Relaxed structures from a DFT study of Cl on O's site in a stack of monoclinic ZrO2(010) between TiN(001) electrodes

They can include metastable forms and reference structures, such as a clean host or a free molecule. Learned potentials proposed many of the starting structures, and made any amorphous part.

A periodic cell (ClN60O111Ti60Zr56, net moment 0.6 μB), relaxed in r2SCAN:
288
Lattice="10.6607 0 0 3.6445 10.1684 0 0.1102 0.0105 29.9772" pbc="T T T"
Ti 9.609 1.451 0.014
Ti 5.584 2.35 0.029
N 5.871 4.389 0.044
Ti 3.795 4.824 0.045
N 12.356 5.218 0.035
Ti 10.271 5.688 0.028
Ti 4.477 8.936 0.036
Ti 3.173 0.566 0.068
N 7.598 1.867 0.058
Ti 7.907 3.972 0.091
Ti 6.187 6.472 0.051
Ti 12.646 7.241 0.079
N 10.619 7.758 0.061
Ti 8.553 8.118 0.08
N 6.481 8.616 0.057
Ti 10.882 9.919 0.092
Ti 10.001 3.517 2.043
Ti 5.223 0.146 2.1
N 3.147 0.572 2.088
Ti 1.074 0.98 2.055
N 9.671 1.412 2.082
Ti 7.611 1.844 2.145
N 5.53 2.269 2.102
Ti 3.452 2.706 2.096
N 1.396 3.101 2.068
N 7.929 3.958 2.101
Ti 5.845 4.376 2.144
N 3.775 4.805 2.11
Ti 12.362 5.218 2.122
N 10.299 5.641 2.112
Ti 8.234 6.082 2.148
N 6.165 6.494 2.116
Ti 4.096 6.912 2.129
N 12.688 7.336 2.122
Ti 10.626 7.751 2.14
N 8.551 8.192 2.128
Ti 6.474 8.616 2.129
N 4.408 9.031 2.089
Ti 12.994 9.467 2.055
N 10.934 9.883 2.138
N 5.218 0.143 4.205
Ti 3.141 0.568 4.175
N 1.081 0.987 4.174
Ti 9.682 1.408 4.193
N 7.606 1.834 4.222
Ti 5.534 2.264 4.208
N 3.465 2.681 4.185
Ti 1.386 3.11 4.206
N 9.991 3.525 4.212
Ti 7.935 3.949 4.222
N 5.853 4.372 4.238
Ti 3.776 4.798 4.212
N 12.37 5.222 4.24
Ti 10.309 5.633 4.225
N 8.236 6.068 4.23
Ti 6.164 6.488 4.227
N 4.095 6.918 4.213
Ti 12.682 7.341 4.213
N 10.618 7.762 4.249
Ti 8.557 8.188 4.225
N 6.479 8.614 4.218
Ti 4.393 9.046 4.204
N 13.004 9.459 4.22
Ti 10.954 9.875 4.232
Ti 5.214 0.151 6.294
N 3.15 0.558 6.302
Ti 1.082 0.991 6.285
N 9.675 1.404 6.319
Ti 7.598 1.808 6.3
N 5.542 2.255 6.343
Ti 3.478 2.652 6.268
N 1.401 3.102 6.304
N 7.925 3.941 6.307
N 3.787 4.795 6.306
N 10.301 5.647 6.331
Ti 8.24 6.067 6.317
N 6.165 6.499 6.315
Ti 4.088 6.924 6.298
N 12.688 7.344 6.336
N 8.544 8.191 6.326
Ti 6.485 8.614 6.309
N 4.414 9.04 6.309
N 10.933 9.879 6.325
Ti 9.986 3.526 6.386
Ti 5.866 4.378 6.353
Ti 12.378 5.231 6.392
Ti 10.612 7.763 6.375
Ti 13.009 9.456 6.377
N 3.475 2.65 8.331
Ti 1.46 3.018 8.348
Ti 7.91 3.907 8.346
Ti 3.813 4.762 8.318
N 5.213 0.143 8.394
Ti 3.169 0.596 8.417
N 1.079 1.004 8.378
Ti 9.667 1.401 8.373
N 7.603 1.802 8.426
Ti 5.528 2.198 8.441
Ti 10.249 5.646 8.387
N 8.236 6.056 8.393
Ti 6.149 6.535 8.363
N 4.106 6.918 8.393
Ti 12.783 7.372 8.4
Ti 8.471 8.221 8.369
Ti 4.477 9.042 8.362
Ti 10.873 9.934 8.362
N 9.991 3.52 8.527
N 5.869 4.387 8.527
N 12.386 5.238 8.508
N 10.593 7.768 8.512
N 6.477 8.622 8.504
N 13.035 9.471 8.556
O 3.026 0.497 10.4
O 1.318 3.151 10.424
O 6.181 6.576 10.435
O 7.922 3.671 10.523
O 4.489 9.095 10.45
O 11.035 9.769 10.457
O 5.736 2.342 10.567
O 8.408 8.223 10.577
O 9.482 1.433 10.658
Zr 9.913 3.529 10.713
Cl 3.802 4.058 10.744
Zr 6.182 4.633 10.744
Zr 12.498 5.432 10.667
O 10.418 5.615 10.677
O 12.593 7.479 10.659
Zr 10.32 7.811 10.67
Zr 13.247 9.484 10.816
Zr 6.422 8.55 11.003
Zr 7.266 1.475 11.34
Zr 1.822 1.492 11.596
O 10.826 3.057 12.647
O 0.527 0.356 12.722
O 5.5 4.804 12.743
O 6.785 9.851 12.748
O 12.279 9.977 12.714
O 6.021 0.496 12.797
O 8.191 5.267 12.83
O 2.374 5.384 12.793
O 5.344 7.626 12.773
O 10.551 7.645 12.772
O 2.816 2.395 13.062
O 7.979 2.481 13.064
Zr 9.731 1.434 13.724
Zr 4.138 6.155 13.718
Zr 4.424 1.2 13.801
Zr 9.388 6.366 13.912
Zr 1.461 3.895 14.106
Zr 6.915 4.129 14.082
Zr 10.837 9.313 14.081
Zr 5.478 9.131 14.189
O 4.977 2.915 14.718
O 9.044 8.156 14.749
O 3.779 7.953 14.756
O 10.8 5.38 15.034
O 10.312 2.852 15.094
O 8.643 0.379 15.245
O 3.33 0.304 15.284
O 2.815 5.294 15.271
O 5.431 5.402 15.251
O 0.655 0.283 15.359
O 5.975 0.345 15.391
O 8.096 5.416 15.375
O 2.231 2.88 15.644
O 11.789 8.038 15.568
O 7.466 2.967 15.737
O 6.472 8.022 15.667
Zr 4.013 3.902 16.286
Zr 13.557 9.095 16.273
Zr 9.238 3.903 16.422
Zr 8.243 9.118 16.382
Zr 11.951 6.295 16.707
Zr 1.993 1.169 16.811
Zr 7.328 1.205 16.822
Zr 6.585 6.287 16.793
O 2.96 7.353 17.403
O 3.833 2.206 17.454
O 8.302 7.373 17.456
O 9.082 2.239 17.571
O 10.503 4.925 17.735
O 5.155 4.878 17.805
O 2.492 4.878 17.904
O 4.22 9.931 17.852
O 6.88 9.97 17.943
O 9.554 9.96 17.889
O 12.225 9.956 17.917
O 7.823 4.897 17.969
O 1.1 2.263 18.24
O 10.981 7.344 18.247
O 6.444 2.27 18.304
O 5.625 7.32 18.299
Zr 3.876 6.248 18.911
Zr 9.246 6.276 18.939
Zr 10.041 1.134 18.989
Zr 4.717 1.19 19
Zr 6.511 4.017 19.405
Zr 11.86 3.995 19.365
Zr 5.635 9.059 19.4
Zr 10.962 9.082 19.407
O 4.745 2.948 20.057
O 10.098 2.907 20.06
O 3.869 7.988 20.07
O 9.223 7.994 20.105
O 2.601 5.404 20.44
O 10.609 5.378 20.431
O 0.794 0.284 20.493
O 3.455 0.28 20.506
O 6.114 0.298 20.535
O 8.771 0.278 20.522
O 5.266 5.4 20.507
O 7.948 5.401 20.466
O 2.114 2.907 20.818
O 7.384 2.918 20.892
O 6.579 8.018 20.904
O 11.847 8.004 20.909
Zr 9.159 3.942 21.509
Zr 3.829 4.003 21.529
Zr 13.629 9.013 21.546
Zr 8.316 9.049 21.592
Zr 2.079 1.157 21.994
Zr 11.852 6.234 21.986
Zr 6.559 6.274 22.01
Zr 7.349 1.234 22.102
O 3.792 2.3 22.652
O 9.087 2.266 22.707
O 2.834 7.355 22.727
O 8.252 7.369 22.832
O 10.469 4.797 22.931
O 4.202 9.933 22.987
O 9.498 10.072 23.025
O 2.454 4.824 23.096
O 5.128 4.848 23.066
O 7.763 4.854 23.105
O 1.016 2.272 23.317
O 5.451 7.364 23.323
O 6.854 10.112 23.37
O 10.857 7.281 23.469
O 12.118 10.093 23.474
O 6.42 2.347 23.573
Zr 9.259 5.966 24.126
Zr 10.137 1.185 24.155
Zr 3.822 6.216 24.158
Zr 4.691 1.433 24.275
Zr 10.586 9.022 24.542
Zr 12.046 3.8 24.635
Zr 5.506 8.965 24.591
Zr 6.376 4.217 24.706
O 2.77 2.602 25.469
O 10.236 2.648 25.519
O 10.641 5.013 25.545
O 4.001 7.794 25.5
O 5.621 0.08 25.615
O 0.834 0.295 25.593
O 2.389 5.646 25.61
O 5.181 5.552 25.618
O 5.189 2.888 25.663
O 7.945 5.228 25.682
O 9.628 7.4 25.653
O 6.891 8.281 25.808
O 11.956 8.67 25.962
Zr 11.503 6.643 26.538
Zr 7.824 6.984 26.914
Zr 3.783 2.977 27.321
Zr 4.311 6.746 27.3
Zr 10.162 3.629 27.409
Zr 1.303 0.827 27.602
Zr 5.422 0.166 27.727
O 3.34 0.823 27.719
O 9.9 1.322 27.839
O 1.49 2.992 27.822
Zr 12.892 9.44 27.764
O 10.365 5.646 27.924
O 12.928 7.286 27.927
O 4.389 8.999 27.917
O 5.548 2.205 28.024
O 3.865 4.856 27.952
O 6.197 6.568 27.984
O 8.71 8.328 28.041
O 11.022 10.05 28.016
N 10.083 3.548 29.81
N 1.208 0.96 29.853
N 3.566 2.73 29.906
N 4.21 6.913 29.924
N 13.082 9.457 29.908
N 5.317 0.164 29.96
Ti 1.496 3.206 29.965
N 8.335 6.083 29.973

A periodic cell (ClN60O111Ti60Zr56, net moment 0.6 μB), relaxed in r2SCAN:
288
Lattice="10.6607 0 0 3.6445 10.1684 0 0.1102 0.0105 29.9772" pbc="T T T"
Ti 9.652 1.492 0.019
Ti 5.618 2.406 0.024
N 12.386 5.269 0.043
Ti 10.306 5.742 0.037
N 8.257 6.126 0.001
Ti 4.504 8.994 0.04
Ti 3.195 0.619 0.072
N 7.63 1.92 0.061
Ti 7.941 4.026 0.096
N 5.904 4.44 0.051
Ti 3.823 4.873 0.053
Ti 6.216 6.531 0.059
Ti 12.684 7.295 0.084
N 10.65 7.81 0.067
Ti 8.582 8.171 0.082
N 6.513 8.668 0.062
Ti 10.92 9.972 0.098
Ti 5.256 0.199 2.106
N 3.181 0.631 2.096
Ti 1.109 1.038 2.062
N 9.71 1.47 2.089
Ti 7.651 1.899 2.144
N 5.566 2.328 2.103
Ti 3.483 2.763 2.097
N 1.431 3.16 2.078
Ti 10.039 3.576 2.055
N 7.966 4.018 2.106
Ti 5.879 4.44 2.149
N 3.809 4.866 2.114
Ti 12.396 5.279 2.128
N 10.334 5.701 2.12
N 6.2 6.556 2.124
Ti 4.131 6.974 2.133
N 12.723 7.395 2.131
Ti 10.663 7.809 2.149
N 8.587 8.252 2.136
Ti 6.506 8.678 2.134
N 4.444 9.092 2.101
Ti 13.034 9.523 2.057
N 10.97 9.941 2.141
Ti 8.273 6.146 2.153
N 5.258 0.207 4.207
Ti 3.179 0.635 4.184
N 1.121 1.056 4.195
Ti 9.725 1.47 4.199
N 7.649 1.896 4.211
Ti 5.573 2.326 4.211
N 3.502 2.751 4.183
Ti 1.422 3.178 4.219
N 10.031 3.592 4.222
Ti 7.978 4.015 4.224
N 5.892 4.443 4.22
Ti 3.817 4.872 4.21
N 12.41 5.292 4.249
Ti 10.347 5.707 4.236
N 8.276 6.136 4.24
Ti 6.207 6.562 4.235
N 4.138 6.989 4.224
Ti 12.725 7.412 4.227
Ti 8.596 8.256 4.237
N 6.52 8.684 4.234
Ti 4.434 9.116 4.222
N 13.046 9.525 4.233
Ti 10.996 9.934 4.229
N 10.658 7.829 4.262
Ti 5.252 0.188 6.291
N 3.191 0.639 6.321
Ti 1.124 1.08 6.32
N 9.729 1.478 6.334
Ti 7.677 1.861 6.276
N 5.579 2.325 6.29
Ti 3.476 2.742 6.261
N 1.438 3.188 6.319
N 7.968 4.013 6.311
Ti 5.903 4.484 6.303
N 3.829 4.878 6.299
Ti 8.293 6.148 6.334
N 6.213 6.579 6.323
Ti 4.137 7.006 6.318
N 8.59 8.258 6.341
Ti 6.528 8.694 6.338
N 4.46 9.123 6.329
N 10.98 9.946 6.335
Ti 10.045 3.6 6.388
Ti 12.43 5.31 6.405
N 10.346 5.719 6.356
N 12.738 7.421 6.353
Ti 10.661 7.837 6.391
Ti 13.055 9.531 6.407
Ti 5.563 2.319 8.232
N 3.528 2.754 8.341
Ti 7.897 3.922 8.324
Ti 3.93 4.83 8.317
N 5.257 0.246 8.407
Ti 3.238 0.708 8.439
N 1.14 1.118 8.447
Ti 9.719 1.516 8.407
N 7.627 1.877 8.369
Ti 1.502 3.152 8.374
Ti 10.259 5.699 8.419
N 8.279 6.122 8.434
Ti 6.212 6.561 8.371
N 4.168 6.997 8.43
Ti 12.846 7.439 8.422
Ti 8.517 8.309 8.396
Ti 4.538 9.143 8.377
Ti 10.903 10.06 8.386
N 5.937 4.428 8.463
N 12.461 5.315 8.505
N 10.644 7.84 8.543
N 6.53 8.715 8.536
N 9.986 3.617 8.601
N 13.082 9.558 8.569
O 6.272 6.684 10.438
O 3.123 0.646 10.485
O 1.308 3.351 10.473
O 4.573 9.407 10.496
O 11.078 9.891 10.464
O 7.728 3.295 10.593
O 10.565 5.698 10.591
O 8.482 8.302 10.57
O 9.839 1.517 10.68
Zr 12.632 5.418 10.661
O 12.666 7.518 10.666
Zr 10.391 7.873 10.704
Cl 4.185 4.205 10.762
Zr 13.243 9.543 10.757
Zr 9.78 3.706 10.868
Zr 6.49 8.673 10.97
Zr 6.644 4.956 11.192
Zr 1.5 1.468 11.3
Zr 7.23 1.386 11.78
O 8.47 5.245 12.193
O 5.708 2.562 12.49
O 10.73 3.134 12.683
O 5.121 7.705 12.709
O 12.239 10.054 12.702
O 5.963 0.097 12.787
O 0.59 0.359 12.827
O 2.462 5.321 12.793
O 10.594 7.501 12.784
O 6.91 9.629 12.779
O 2.645 2.27 12.909
O 5.784 5.176 12.979
O 8.114 2.419 13.303
Zr 4.313 1.195 13.519
Zr 4.111 6.196 13.788
Zr 9.305 6.21 13.823
Zr 9.826 1.328 13.903
Zr 1.478 3.833 14.051
Zr 10.818 9.141 14.129
Zr 6.489 3.631 14.196
Zr 5.441 9.128 14.151
O 9.063 7.965 14.758
O 4.78 2.752 14.886
O 3.784 7.905 14.855
O 10.71 5.329 14.968
O 7.958 5.198 15.117
O 3.309 0.286 15.222
O 10.326 2.8 15.176
O 8.64 0.255 15.295
O 2.679 5.272 15.301
O 0.606 0.234 15.395
O 6.016 0.186 15.408
O 5.245 5.247 15.38
O 2.179 2.819 15.631
O 6.455 7.931 15.591
O 11.787 7.94 15.605
O 7.334 2.838 15.862
Zr 8.199 9.059 16.306
Zr 9.129 3.845 16.378
Zr 3.852 3.895 16.404
Zr 13.54 9.013 16.353
Zr 11.878 6.203 16.692
Zr 1.982 1.114 16.804
Zr 6.523 6.218 16.76
Zr 7.29 1.058 16.877
O 8.26 7.289 17.397
O 3.746 2.167 17.535
O 2.898 7.261 17.453
O 9.047 2.162 17.567
O 10.425 4.852 17.695
O 2.433 4.798 17.919
O 5.095 4.806 17.893
O 7.756 4.842 17.909
O 4.196 9.863 17.876
O 6.855 9.887 17.911
O 9.506 9.875 17.9
O 12.203 9.861 17.967
O 1.058 2.195 18.248
O 5.585 7.264 18.263
O 10.926 7.27 18.261
O 6.416 2.169 18.352
Zr 3.839 6.197 18.943
Zr 9.194 6.225 18.905
Zr 4.684 1.119 19.007
Zr 10.009 1.088 18.994
Zr 6.468 3.947 19.403
Zr 11.808 3.921 19.378
Zr 5.613 9.002 19.393
Zr 10.919 8.997 19.433
O 10.064 2.847 20.077
O 4.73 2.877 20.096
O 3.863 7.933 20.092
O 9.179 7.925 20.108
O 7.908 5.336 20.437
O 10.571 5.321 20.43
O 0.773 0.227 20.502
O 3.422 0.222 20.501
O 8.744 0.228 20.549
O 2.567 5.346 20.452
O 5.237 5.344 20.538
O 6.084 0.222 20.556
O 2.09 2.854 20.823
O 7.363 2.869 20.908
O 11.832 7.942 20.916
O 6.561 7.958 20.896
Zr 9.127 3.909 21.514
Zr 3.808 3.952 21.542
Zr 8.289 9.002 21.602
Zr 13.611 8.972 21.558
Zr 2.054 1.108 21.996
Zr 6.537 6.225 22.009
Zr 11.833 6.178 21.992
Zr 7.337 1.188 22.101
O 9.071 2.234 22.719
O 3.762 2.258 22.674
O 2.818 7.31 22.736
O 8.24 7.324 22.835
O 10.448 4.76 22.942
O 4.185 9.898 22.997
O 9.483 10.035 23.039
O 2.438 4.782 23.108
O 5.111 4.806 23.087
O 7.749 4.819 23.109
O 1.006 2.236 23.326
O 5.44 7.326 23.325
O 6.847 10.057 23.353
O 10.854 7.244 23.481
O 12.112 10.053 23.473
O 6.413 2.309 23.588
Zr 9.249 5.939 24.136
Zr 10.124 1.163 24.157
Zr 3.811 6.18 24.166
Zr 4.692 1.394 24.274
Zr 10.583 8.996 24.545
Zr 5.502 8.929 24.587
Zr 12.03 3.766 24.651
Zr 6.367 4.194 24.717
O 2.724 2.562 25.521
O 10.237 2.629 25.529
O 3.993 7.775 25.502
O 5.627 0.063 25.628
O 0.837 0.273 25.59
O 10.637 4.997 25.568
O 5.18 5.536 25.632
O 2.385 5.611 25.616
O 5.153 2.87 25.653
O 7.938 5.223 25.693
O 9.635 7.384 25.66
O 6.89 8.26 25.81
O 11.953 8.674 25.975
Zr 11.526 6.642 26.541
Zr 7.859 6.995 26.93
Zr 3.79 3.008 27.333
Zr 4.343 6.768 27.31
Zr 10.168 3.648 27.42
Zr 1.327 0.869 27.555
Zr 5.454 0.207 27.733
O 3.361 0.857 27.748
O 1.504 3.034 27.84
Zr 12.917 9.463 27.765
O 9.933 1.36 27.85
O 10.38 5.677 27.933
O 12.956 7.312 27.927
O 4.418 9.046 27.919
O 5.57 2.252 28.024
O 3.885 4.891 27.963
O 6.224 6.594 27.995
O 8.729 8.371 28.041
O 11.055 10.106 28.018
N 10.112 3.598 29.824
N 1.24 1.01 29.856
N 3.597 2.782 29.909
N 4.241 6.965 29.929
N 13.114 9.503 29.909
N 5.349 0.217 29.965
Ti 1.521 3.254 29.969

A periodic cell (ClN60O111Ti60Zr56, net moment 0.7 μB), relaxed in r2SCAN:
288
Lattice="10.6607 0 0 3.6445 10.1684 0 0.1102 0.0105 29.9772" pbc="T T T"
Ti 9.604 1.485 0.019
Ti 5.565 2.385 0.034
N 5.857 4.422 0.049
N 12.34 5.251 0.041
Ti 10.254 5.722 0.03
Ti 4.46 8.976 0.042
Ti 3.155 0.603 0.075
N 7.586 1.901 0.07
Ti 7.891 4.003 0.1
Ti 3.783 4.853 0.052
Ti 6.172 6.509 0.059
Ti 12.637 7.272 0.083
N 10.605 7.791 0.068
Ti 8.537 8.159 0.083
N 6.466 8.653 0.065
Ti 10.872 9.956 0.102
Ti 5.205 0.185 2.112
N 3.13 0.613 2.095
Ti 1.058 1.019 2.064
N 9.655 1.451 2.095
N 5.514 2.308 2.111
Ti 3.435 2.745 2.103
N 1.379 3.138 2.078
Ti 9.984 3.553 2.059
N 7.913 3.996 2.109
Ti 5.83 4.412 2.149
N 3.759 4.843 2.114
Ti 12.343 5.255 2.129
N 10.283 5.679 2.114
N 6.148 6.533 2.118
Ti 4.08 6.95 2.132
N 12.673 7.373 2.127
Ti 10.614 7.789 2.146
N 8.535 8.231 2.131
Ti 6.456 8.657 2.137
N 4.392 9.071 2.097
Ti 12.98 9.507 2.063
N 10.917 9.923 2.146
Ti 7.593 1.883 2.155
Ti 8.218 6.12 2.154
N 5.198 0.187 4.212
Ti 3.119 0.614 4.184
N 1.059 1.032 4.194
Ti 9.659 1.452 4.221
N 7.585 1.877 4.239
Ti 5.512 2.307 4.22
N 3.443 2.725 4.2
Ti 1.364 3.148 4.218
N 9.97 3.566 4.228
Ti 7.916 3.986 4.226
N 5.833 4.416 4.24
Ti 3.758 4.838 4.208
N 12.352 5.262 4.24
Ti 10.289 5.672 4.229
N 8.219 6.109 4.231
Ti 6.149 6.532 4.22
N 4.079 6.96 4.216
Ti 12.663 7.39 4.227
N 10.6 7.806 4.248
Ti 8.538 8.234 4.23
N 6.46 8.658 4.222
Ti 4.376 9.095 4.211
N 12.984 9.504 4.229
Ti 10.935 9.922 4.239
Ti 5.19 0.203 6.296
N 3.124 0.608 6.313
Ti 1.057 1.046 6.315
N 9.65 1.456 6.348
Ti 7.575 1.861 6.327
Ti 3.443 2.71 6.289
N 1.374 3.15 6.335
N 7.903 3.983 6.334
Ti 5.837 4.421 6.35
N 3.761 4.843 6.306
N 10.283 5.686 6.338
Ti 8.226 6.102 6.307
N 6.152 6.544 6.316
Ti 4.071 6.979 6.297
N 12.668 7.393 6.335
N 8.526 8.236 6.327
Ti 6.46 8.659 6.31
N 4.394 9.095 6.324
N 10.912 9.928 6.335
N 5.511 2.303 6.351
Ti 9.967 3.568 6.401
Ti 12.359 5.272 6.379
Ti 10.594 7.809 6.365
Ti 12.992 9.51 6.388
Ti 3.79 4.846 8.323
N 5.188 0.192 8.385
Ti 3.145 0.645 8.439
N 1.056 1.065 8.409
Ti 9.642 1.47 8.409
Ti 5.461 2.259 8.441
N 3.444 2.72 8.388
Ti 1.451 3.089 8.403
Ti 7.838 3.975 8.403
Ti 10.241 5.658 8.399
N 8.24 6.09 8.35
Ti 6.163 6.566 8.384
N 4.095 6.987 8.381
Ti 12.74 7.422 8.387
Ti 8.46 8.28 8.363
Ti 4.469 9.071 8.387
Ti 10.842 9.977 8.377
N 7.549 1.849 8.482
N 5.808 4.435 8.479
N 12.38 5.288 8.497
N 10.561 7.806 8.49
N 6.467 8.658 8.496
N 9.947 3.568 8.604
N 13.017 9.522 8.561
O 3.066 0.504 10.387
O 6.475 6.524 10.371
O 1.347 3.234 10.493
O 7.783 3.773 10.523
O 12.442 7.538 10.526
O 8.441 8.334 10.535
O 4.518 9.212 10.487
O 10.992 9.816 10.451
O 5.551 2.448 10.602
O 10.447 5.622 10.629
O 9.431 1.482 10.669
Zr 5.812 4.621 10.716
Zr 1.962 5.324 10.709
Zr 10.337 7.787 10.674
Zr 13.217 9.507 10.807
Zr 9.772 3.637 10.856
Zr 6.485 8.511 11.025
Zr 7.164 1.535 11.255
Cl 4.019 6.499 11.299
Zr 1.803 1.449 11.556
O 10.781 2.992 12.649
O 6.786 9.922 12.719
O 12.298 9.901 12.708
O 0.542 0.337 12.754
O 6.03 0.515 12.778
O 5.508 4.582 12.77
O 2.258 5.138 12.813
O 10.559 7.621 12.764
O 8.478 5.067 12.859
O 5.802 7.544 12.92
O 2.818 2.379 13.016
O 7.978 2.427 12.987
Zr 9.716 1.384 13.687
Zr 4.419 1.207 13.77
Zr 4.155 6.078 13.755
Zr 7.006 4.078 14.049
Zr 9.489 6.317 13.957
Zr 1.455 3.774 14.112
Zr 10.849 9.294 14.074
Zr 5.588 9.085 14.189
O 3.826 7.901 14.643
O 5.003 2.855 14.776
O 9.072 8.127 14.751
O 10.327 2.771 15.098
O 10.837 5.305 15.107
O 8.675 0.329 15.236
O 5.499 5.358 15.24
O 3.387 0.266 15.278
O 2.867 5.241 15.259
O 0.707 0.201 15.4
O 6.029 0.307 15.399
O 8.132 5.402 15.37
O 11.836 7.979 15.544
O 2.279 2.811 15.663
O 7.534 2.921 15.693
O 6.5 8.016 15.749
Zr 13.602 9.049 16.249
Zr 4.057 3.848 16.296
Zr 9.288 3.872 16.417
Zr 8.295 9.085 16.39
Zr 11.998 6.253 16.719
Zr 2.032 1.111 16.822
Zr 7.371 1.171 16.815
Zr 6.629 6.251 16.79
O 3.036 7.31 17.366
O 3.861 2.172 17.488
O 8.366 7.329 17.456
O 9.113 2.213 17.577
O 5.194 4.845 17.809
O 10.541 4.884 17.759
O 2.528 4.851 17.912
O 4.258 9.885 17.876
O 9.602 9.93 17.899
O 12.272 9.915 17.899
O 7.866 4.855 17.966
O 6.928 9.931 17.959
O 1.131 2.225 18.242
O 6.477 2.247 18.289
O 5.681 7.272 18.333
O 11.042 7.305 18.257
Zr 3.92 6.217 18.914
Zr 9.286 6.238 18.941
Zr 10.081 1.102 18.982
Zr 4.757 1.159 19.008
Zr 6.548 3.986 19.402
Zr 11.894 3.96 19.368
Zr 5.67 9.025 19.402
Zr 11.006 9.053 19.402
O 4.794 2.913 20.076
O 10.137 2.873 20.072
O 3.896 7.957 20.07
O 9.263 7.964 20.102
O 10.646 5.345 20.447
O 2.636 5.376 20.445
O 8.806 0.248 20.514
O 0.829 0.252 20.505
O 3.494 0.252 20.519
O 6.157 0.265 20.541
O 5.301 5.369 20.514
O 7.983 5.373 20.469
O 2.154 2.874 20.82
O 7.426 2.889 20.89
O 6.614 7.992 20.919
O 11.874 7.981 20.923
Zr 9.196 3.916 21.511
Zr 3.861 3.977 21.53
Zr 13.664 8.989 21.546
Zr 8.356 9.016 21.584
Zr 2.109 1.13 22
Zr 6.589 6.246 22.015
Zr 11.884 6.212 21.992
Zr 7.383 1.21 22.099
O 9.119 2.24 22.709
O 3.814 2.283 22.666
O 2.87 7.332 22.727
O 8.291 7.343 22.836
O 10.494 4.776 22.951
O 4.232 9.906 22.996
O 9.524 10.053 23.028
O 2.482 4.804 23.101
O 5.154 4.827 23.074
O 7.786 4.831 23.117
O 1.042 2.251 23.319
O 5.487 7.338 23.336
O 6.884 10.095 23.389
O 10.896 7.252 23.494
O 12.145 10.069 23.474
O 6.455 2.323 23.579
Zr 9.275 5.948 24.138
Zr 10.165 1.162 24.153
Zr 3.848 6.196 24.164
Zr 4.727 1.403 24.264
Zr 10.606 9.004 24.541
Zr 12.051 3.795 24.629
Zr 5.548 8.939 24.599
Zr 6.392 4.197 24.715
O 2.747 2.612 25.502
O 10.249 2.63 25.52
O 4.024 7.785 25.503
O 5.639 0.061 25.623
O 0.872 0.284 25.593
O 10.653 4.996 25.57
O 5.189 5.527 25.633
O 2.395 5.65 25.607
O 5.183 2.866 25.653
O 7.964 5.203 25.701
O 9.644 7.389 25.663
O 6.92 8.23 25.813
O 11.966 8.678 25.976
Zr 11.518 6.645 26.542
Zr 7.863 6.958 26.952
Zr 3.778 3.002 27.319
Zr 4.32 6.762 27.306
Zr 10.148 3.645 27.398
Zr 1.295 0.86 27.577
Zr 5.417 0.192 27.722
O 3.331 0.85 27.732
O 9.892 1.349 27.844
O 1.472 3.022 27.836
Zr 12.884 9.459 27.777
O 10.334 5.675 27.922
O 12.929 7.304 27.934
O 4.38 9.035 27.923
O 5.54 2.233 28.03
O 3.854 4.881 27.959
O 6.199 6.59 27.993
O 8.701 8.362 28.048
O 11.014 10.083 28.026
N 10.067 3.58 29.819
N 1.193 0.995 29.861
N 3.553 2.763 29.912
N 4.198 6.948 29.928
N 13.07 9.489 29.918
N 5.304 0.199 29.966
Ti 1.482 3.237 29.973
N 8.321 6.119 29.971
